Relaxed point defects in Ga8Rh7 (R-3m)

Each is one defect in a periodic cell, named by the atoms that it adds and removes. Nearby atoms may have rearranged, and its site needn't be the most stable one. Unless it was free, the lattice is the bulk crystal's, which may come from another functional.

One interstitial H atom (Ga8HRh7), relaxed in r2SCAN with the lattice free:
16
Lattice="2.1285 -3.6505 0.0553 0 -7.3011 0.1107 0 17.2447 -14.1002" pbc="T T T"
Ga 2.093 11.118 -13.33
H 2.093 7.296 -13.237
Rh 2.093 8.533 -12.241
Ga 2.093 6.093 -11.419
Rh 2.093 3.658 -10.464
Ga 2.093 1.25 -9.57
Rh 2.093 6.131 -8.761
Ga 2.093 3.714 -7.88
Rh 2.093 1.293 -6.977
Ga 2.093 -1.126 -6.054
Rh 2.093 -3.548 -5.186
Ga 2.093 1.336 -4.369
Rh 2.093 -1.086 -3.516
Ga 2.093 -3.494 -2.422
Rh 2.093 -5.905 -1.744
Ga 2.093 -8.327 -0.735
